Relaxed structures from a DFT study of these cases:
- a 2-atom Pt cluster on monolayer WS2
- a single Pt adatom on monolayer WS2
- a 3-atom Pt cluster on monolayer WS2
- a 4-atom Pt cluster on monolayer WS2
- a 5-atom Pt cluster on monolayer WS2
- a 6-atom Pt cluster on monolayer WS2

They can include metastable forms and reference structures, such as a clean host or a free molecule. Learned potentials proposed many of the starting structures, and made any amorphous part.

A slab (Pt6S32W16, net moment 2 μB), relaxed in r2SCAN+rVV10:
54
Lattice="12.6804 0 0 6.3402 10.9816 0 0 0 21.6" pbc="T T F"
S 1.591 0.896 1.984
S 4.76 0.909 1.999
S 7.929 0.896 1.994
S 11.092 0.897 2.018
S 3.182 3.672 1.984
S 6.328 3.67 1.982
S 9.498 3.665 1.993
S 12.686 3.664 2.001
S 4.75 6.416 2.009
S 7.91 6.42 1.988
S 11.102 6.424 2.001
S 14.272 6.417 2.005
S 6.335 9.145 2.009
S 9.511 9.148 2.005
S 12.69 9.149 2.012
S 15.85 9.149 2.022
W 1.614 2.728 3.535
W 7.9 2.736 3.538
W 11.088 2.741 3.548
W 9.502 5.513 3.54
W 4.756 2.75 3.552
W 6.338 5.491 3.56
W 12.686 5.507 3.562
W 15.848 5.491 3.567
W 7.922 8.235 3.569
W 11.098 8.245 3.574
W 14.268 8.233 3.583
W 17.435 8.239 3.582
W 6.356 10.974 3.567
W 9.512 10.978 3.562
W 12.686 10.98 3.567
W 15.842 10.978 3.585
S 1.597 0.918 5.125
S 4.757 0.92 5.122
S 7.917 0.929 5.132
S 11.111 0.916 5.133
S 12.716 3.636 5.068
S 3.173 3.653 5.119
S 6.338 3.657 5.118
S 9.457 3.677 5.082
S 4.756 6.399 5.133
S 7.926 6.402 5.123
S 11.083 6.409 5.137
S 14.262 6.397 5.14
S 6.346 9.151 5.14
S 9.509 9.153 5.134
S 12.68 9.156 5.142
S 15.85 9.151 5.151
Pt 9.583 3.545 7.242
Pt 12.424 3.679 7.218
Pt 10.991 1.39 7.304
Pt 11.143 5.875 7.318
Pt 10.157 2.364 9.448
Pt 11.53 4.461 9.413

A slab (Pt6S32W16, net moment 2 μB), relaxed in PBEsol:
54
Lattice="12.5852 0 0 6.2926 10.8991 0 0 0 21.4378" pbc="T T F"
S 12.576 9.077 1.946
S 1.577 0.911 1.959
S 4.713 0.914 1.958
S 7.874 0.903 2.001
S 11 0.901 1.995
S 3.148 3.634 1.97
S 6.292 3.635 1.966
S 9.437 3.638 1.968
S 12.59 3.635 1.958
S 4.721 6.356 1.966
S 7.863 6.356 1.958
S 11.014 6.356 1.954
S 14.16 6.35 1.958
S 6.296 9.079 1.968
S 9.438 9.085 1.954
S 15.732 9.093 2.002
W 3.146 0.001 3.529
W 1.572 2.724 3.532
W 4.721 2.724 3.536
W 7.863 2.744 3.541
W 11.017 2.745 3.531
W 6.293 5.45 3.535
W 12.586 5.449 3.529
W 3.147 5.451 3.536
W 9.44 5.462 3.526
W 4.735 8.163 3.541
W 7.877 8.169 3.526
W 11.01 8.173 3.521
W 14.128 8.165 3.525
W 6.312 10.893 3.531
W 12.562 10.877 3.525
W 15.729 10.898 3.59
S 1.583 0.907 5.103
S 4.714 0.904 5.099
S 7.805 0.933 5.106
S 11.061 0.937 5.093
S 3.145 3.632 5.099
S 6.287 3.64 5.108
S 12.589 3.642 5.103
S 9.448 3.654 5.118
S 4.722 6.349 5.108
S 7.871 6.361 5.099
S 11.014 6.364 5.094
S 14.152 6.355 5.099
S 15.722 9.018 5.106
S 6.315 9.079 5.119
S 9.445 9.081 5.095
S 12.578 9.079 5.126
Pt 9.553 3.008 7.236
Pt 5.805 9.495 7.236
Pt 13.322 9.511 7.18
Pt 8.216 0.858 7.285
Pt 10.913 0.853 7.334
Pt 15.86 9.412 7.284

A slab (Pt6S32W16, net moment 2 μB), relaxed in rev-vdW-DF2:
54
Lattice="12.6932 0 0 6.3466 10.9926 0 0 0 21.6218" pbc="T T F"
S 1.591 0.919 1.981
S 4.753 0.921 1.981
S 7.94 0.912 2.017
S 11.096 0.91 2.011
S 3.175 3.665 1.994
S 6.345 3.667 1.989
S 9.518 3.671 1.99
S 12.698 3.667 1.981
S 4.761 6.41 1.989
S 7.931 6.411 1.984
S 11.108 6.41 1.979
S 14.281 6.405 1.981
S 6.351 9.155 1.99
S 9.518 9.163 1.98
S 12.683 9.155 1.969
S 15.866 9.169 2.018
W 3.173 0 3.561
W 1.586 2.748 3.563
W 4.762 2.747 3.567
W 7.93 2.767 3.569
W 11.111 2.768 3.559
W 3.174 5.498 3.567
W 6.347 5.497 3.568
W 9.521 5.508 3.56
W 12.694 5.496 3.561
W 4.774 8.233 3.57
W 7.944 8.239 3.56
W 11.104 8.243 3.554
W 14.251 8.235 3.553
W 6.366 10.987 3.56
W 12.67 10.972 3.553
W 15.864 10.991 3.612
S 1.596 0.916 5.142
S 4.755 0.912 5.139
S 7.876 0.939 5.139
S 11.154 0.944 5.124
S 3.172 3.663 5.139
S 6.341 3.67 5.148
S 12.698 3.673 5.142
S 4.763 6.405 5.148
S 7.938 6.415 5.143
S 11.109 6.418 5.138
S 14.274 6.41 5.139
S 15.858 9.1 5.139
S 9.526 9.159 5.138
S 9.528 3.681 5.157
S 6.365 9.158 5.158
S 12.688 9.158 5.164
Pt 9.617 3.024 7.313
Pt 5.839 9.566 7.314
Pt 13.418 9.581 7.263
Pt 8.26 0.858 7.364
Pt 10.993 0.852 7.398
Pt 15.978 9.473 7.363

A slab (Pt6S32W16, net moment 2 μB), relaxed in PBEsol:
54
Lattice="12.5852 0 0 6.2926 10.8991 0 0 0 21.4378" pbc="T T F"
S 1.578 0.89 1.952
S 4.726 0.903 1.966
S 7.871 0.891 1.964
S 11.008 0.891 1.988
S 3.158 3.645 1.953
S 6.282 3.642 1.951
S 9.43 3.637 1.966
S 12.589 3.638 1.975
S 4.713 6.367 1.977
S 7.851 6.371 1.956
S 11.021 6.375 1.97
S 14.162 6.366 1.976
S 6.287 9.076 1.975
S 9.439 9.08 1.97
S 12.595 9.081 1.978
S 15.73 9.079 1.988
W 6.298 0 3.539
W 1.601 2.707 3.51
W 4.721 2.729 3.525
W 7.843 2.716 3.514
W 11.006 2.719 3.528
W 15.729 5.449 3.541
W 6.291 5.45 3.532
W 9.431 5.474 3.514
W 12.587 5.464 3.541
W 7.863 8.173 3.538
W 11.014 8.185 3.544
W 6.309 10.891 3.539
W 9.44 10.897 3.533
W 14.16 8.171 3.555
W 17.304 8.176 3.552
W 15.722 10.894 3.558
S 1.585 0.91 5.101
S 4.72 0.913 5.097
S 7.858 0.922 5.11
S 11.027 0.898 5.113
S 3.149 3.625 5.097
S 6.291 3.631 5.096
S 12.621 3.606 5.054
S 9.389 3.653 5.064
S 14.155 6.35 5.119
S 4.721 6.351 5.109
S 7.866 6.355 5.099
S 10.995 6.367 5.118
S 6.299 9.081 5.114
S 9.437 9.086 5.107
S 12.584 9.089 5.116
S 15.731 9.08 5.126
Pt 9.526 3.534 7.226
Pt 12.298 3.638 7.191
Pt 10.893 1.345 7.27
Pt 11.007 5.844 7.288
Pt 10.047 2.287 9.417
Pt 11.359 4.414 9.371

A slab (Pt6S32W16, net moment 2 μB), relaxed in rev-vdW-DF2:
54
Lattice="12.6932 0 0 6.3466 10.9926 0 0 0 21.6218" pbc="T T F"
S 1.593 0.898 1.974
S 4.766 0.911 1.99
S 7.938 0.9 1.987
S 11.102 0.897 2.008
S 3.185 3.676 1.976
S 6.336 3.672 1.975
S 9.509 3.668 1.985
S 12.698 3.669 1.994
S 4.753 6.421 2
S 7.918 6.426 1.977
S 11.115 6.431 1.991
S 14.284 6.421 1.998
S 6.341 9.153 1.997
S 9.521 9.158 1.993
S 12.703 9.159 2.001
S 15.865 9.158 2.011
W 1.615 2.73 3.54
W 7.91 2.739 3.546
W 9.512 5.521 3.541
W 6.352 0 3.571
W 11.1 2.742 3.554
W 4.761 2.753 3.557
W 6.345 5.497 3.563
W 12.695 5.512 3.569
W 15.864 5.496 3.572
W 7.931 8.243 3.569
W 14.281 8.242 3.586
W 17.453 8.247 3.584
W 11.109 8.255 3.576
W 6.364 10.984 3.568
W 9.522 10.99 3.564
W 15.857 10.987 3.589
S 1.598 0.917 5.141
S 4.761 0.921 5.138
S 7.925 0.929 5.15
S 11.123 0.908 5.15
S 12.726 3.637 5.088
S 3.175 3.656 5.137
S 6.345 3.662 5.136
S 9.473 3.686 5.097
S 4.761 6.406 5.149
S 7.934 6.41 5.138
S 9.517 9.164 5.148
S 11.09 6.419 5.155
S 14.276 6.404 5.157
S 6.354 9.16 5.154
S 12.692 9.167 5.157
S 15.865 9.158 5.167
Pt 11.009 1.358 7.338
Pt 9.61 3.559 7.281
Pt 12.429 3.678 7.253
Pt 11.125 5.9 7.361
Pt 10.171 2.351 9.497
Pt 11.534 4.474 9.464
